Relaxed crystal structures

MgSiO3 (R-3), relaxed in PBEsol:
{"group": "R-3", "cell": {"a": 4.746, "c": 13.592}, "sites": [["Mg", "6c", 0, 0, 0.3602], ["Si", "6c", 0, 0, 0.158], ["O", "18f", 0.3217, 0.0365, 0.2404]]}

MgSiO3 (C2/m), relaxed in r2SCAN:
{"group": "C2/m", "cell": {"a": 12.536, "b": 2.892, "c": 5.595, "beta": 100.38}, "sites": [["Mg", "4i", 0.3399, 0, 0.6841], ["Si", "4i", 0.0931, 0, 0.7934], ["O", "4i", 0.1493, 0, 0.0717], ["O", "4i", 0.5212, 0, 0.7472], ["O", "4i", 0.1685, 0, 0.5858]]}

MgSiO3 (Pnma), relaxed in r2SCAN:
{"group": "Pnma", "cell": {"a": 5.593, "b": 2.893, "c": 12.33}, "sites": [["Mg", "4c", 0.1488, 0.75, 0.0897], ["Si", "4c", 0.6415, 0.25, 0.1562], ["O", "4c", 0.388, 0.25, 0.098], ["O", "4c", 0.6536, 0.75, 0.2283], ["O", "4c", 0.8825, 0.25, 0.0828]]}

MgSiO3 (C2/m), relaxed in r2SCAN:
{"group": "C2/m", "cell": {"a": 12.423, "b": 8.522, "c": 5.753, "beta": 102.9}, "sites": [["Mg", "2a", 0, 0, 0], ["Mg", "2c", 0, 0, 0.5], ["Mg", "8j", 0.3285, 0.3173, 0.1767], ["Si", "4i", 0.2452, 0, 0.3751], ["Si", "8j", 0.4154, 0.1688, 0.7212], ["O", "4i", 0.4802, 0, 0.7493], ["O", "8j", 0.3326, 0.1518, 0.4427], ["O", "4i", 0.1671, 0, 0.5722], ["O", "8j", 0.3342, 0.1838, 0.8978], ["O", "4i", 0.175, 0, 0.1004], ["O", "8j", 0.4989, 0.3211, 0.7424]]}

MgSiO3 (P-1), relaxed in r2SCAN:
{"group": "P-1", "cell": {"a": 7.902, "b": 5.428, "c": 5.034, "alpha": 73.25, "beta": 66.44, "gamma": 87.46}, "sites": [["Si", "1a", 0, 0, 0], ["Si", "1c", 0, 0.5, 0], ["Si", "2i", 0.3614, 0.2287, 0.0121], ["Mg", "2i", 0.1895, 0.6382, 0.3463], ["Mg", "2i", 0.3633, 0.8141, 0.6505], ["O", "2i", 0.2278, -0.0024, 0.0065], ["O", "2i", 0.2319, 0.4775, 0.0042], ["O", "2i", 0.399, 0.1565, 0.3144], ["O", "2i", 0.5511, 0.3135, 0.7139], ["O", "2i", 0.9184, 0.1959, 0.2673], ["O", "2i", 0.0537, 0.3245, 0.7309]]}

MgSiO3 (P-1), relaxed in r2SCAN:
{"group": "P-1", "cell": {"a": 7.615, "b": 8.798, "c": 6.444, "alpha": 46.42, "beta": 89.2, "gamma": 100.86}, "sites": [["Mg", "2i", 0.3391, 0.2033, -0.0038], ["Mg", "2i", -0.0079, 0.3104, 0.0083], ["Mg", "2i", 0.6685, 0.4358, 0.0006], ["Si", "2i", 0.6359, 0.9081, 0.403], ["Si", "2i", 0.973, 0.8066, 0.399], ["Si", "2i", 0.3014, 0.6745, 0.4005], ["O", "2i", 0.4387, 0.9008, 0.2924], ["O", "2i", 0.7677, 0.8267, 0.3007], ["O", "2i", 0.1022, 0.7275, 0.2916], ["O", "2i", 0.7377, 0.1494, 0.2451], ["O", "2i", 0.0856, 0.0479, 0.2292], ["O", "2i", 0.4058, 0.6291, 0.2406], ["O", "2i", 0.5898, 0.726, 0.7572], ["O", "2i", 0.9285, 0.6147, 0.7536], ["O", "2i", 0.2526, 0.4865, 0.7542]]}
